Relaxed structures: Ta(110) on Sc2O3(110) (bixbyite structure)

The metal film is strained to fit the substrate, and the learned potential PET-MAD placed it. DFT then relaxed the substrate's upper half and the film's two nearest planes, with the rest of the film rigid.

The substrate's slab alone (48 O and 32 Sc atoms), relaxed in r2SCAN+rVV10:
80
Lattice="-2.8328 8.0123 0 -8.4983 0 0 0 0 32.7783" pbc="T T F"
O -3.142 1.201 5.5
O -3.72 6.732 5.508
Sc -7.443 5.086 5.617
O -8.065 7.026 5.58
O -6.386 3.327 5.669
Sc -4.467 2.662 5.793
O -9.337 4.728 5.83
Sc -10.151 6.725 5.796
O -7.642 0.672 5.874
Sc -1.221 0.722 5.96
O -3.653 3.979 7
Sc -6.903 7.855 7.01
Sc -7.137 2.012 7.245
O -6.36 5.746 7.156
O -9.188 2.316 7.304
Sc -4.261 5.977 7.326
O -5.024 1.665 7.42
Sc -1.625 4.112 7.621
O -2.196 6.198 7.683
O -4.843 7.965 7.674
O -7.681 0.731 8.933
Sc -4.477 3.147 8.887
O -7.677 7.304 8.915
O -6.605 3.238 8.996
Sc -1.202 1.279 9.107
Sc -6.884 5.287 9.134
O -8.908 4.862 9.195
O -2.437 3.002 9.269
O -4.722 5.174 9.267
Sc -9.705 6.878 9.362
O -2.162 0.096 10.507
Sc -6.889 1.864 10.559
O -4.737 2.042 10.587
Sc -1.422 4.009 10.836
O -2.42 5.863 10.77
Sc -7.082 8.01 10.808
O -8.91 2.149 10.91
O -6.601 5.97 11.083
Sc -4.452 6.153 11.085
O -9.168 7.912 11.157
Sc -1.623 1.147 12.319
O -6.604 2.821 12.402
O -8.908 4.99 12.41
O -2.429 3.14 12.473
Sc -4.459 2.721 12.59
Sc -10.119 6.715 12.57
O -3.655 0.722 12.72
O -4.739 4.774 12.662
O -3.655 7.283 12.732
Sc -6.884 4.873 12.848
O -0.678 1.776 14.045
O -9.3 7.995 13.977
Sc -9.713 3.85 14.051
Sc -7.085 2.002 14.259
Sc -4.259 6.008 14.293
O -6.333 6.34 14.259
O -2.172 5.66 14.366
Sc -4.47 0.152 14.513
O -5.009 2.231 14.574
O -7.677 4.009 14.651
Sc -10.151 7.106 15.805
O -2.044 3.248 15.867
O -4.857 4.715 15.919
O -3.761 7.242 15.9
O -7.569 1.198 16.133
Sc -1.217 1.267 16.063
Sc -6.862 5.294 16.142
O -3.283 0.88 16.156
O -8.081 7.011 16.218
Sc -4.114 2.84 16.459
O -7.792 4.085 17.477
Sc -4.012 5.781 17.463
O -10.416 5.99 17.459
Sc -1.465 3.984 17.646
Sc -7.094 7.987 17.609
O -5.344 1.708 17.816
Sc -7.347 2.216 17.805
O -5.894 6.429 17.837
O -0.845 1.958 17.983
O -3.442 3.921 18.063

The strained film alone (36 Ta atoms), relaxed in r2SCAN+rVV10:
36
Lattice="-2.8328 8.0123 0 -8.4983 0 0 0 0 32.7783" pbc="T T F"
Ta -7.368 0.752 20.361
Ta -2.017 1.642 20.361
Ta -5.164 2.532 20.361
Ta -8.312 3.423 20.361
Ta -2.961 4.313 20.361
Ta -6.109 5.203 20.361
Ta -9.256 6.093 20.361
Ta -3.905 6.984 20.361
Ta -7.053 7.874 20.361
Ta -5.796 0.306 22.623
Ta -0.445 1.196 22.623
Ta -3.593 2.086 22.623
Ta -6.74 2.976 22.623
Ta -1.39 3.867 22.623
Ta -4.537 4.757 22.623
Ta -7.685 5.647 22.623
Ta -2.334 6.538 22.623
Ta -5.481 7.428 22.623
Ta -7.371 0.75 24.937
Ta -2.02 1.64 24.937
Ta -5.167 2.531 24.937
Ta -8.315 3.421 24.937
Ta -2.964 4.311 24.937
Ta -6.112 5.201 24.937
Ta -9.259 6.092 24.937
Ta -3.908 6.982 24.937
Ta -7.056 7.872 24.937
Ta -5.797 0.305 27.267
Ta -0.446 1.195 27.267
Ta -3.593 2.086 27.267
Ta -6.741 2.976 27.267
Ta -1.39 3.866 27.267
Ta -4.538 4.756 27.267
Ta -7.685 5.647 27.267
Ta -2.334 6.537 27.267
Ta -5.482 7.427 27.267
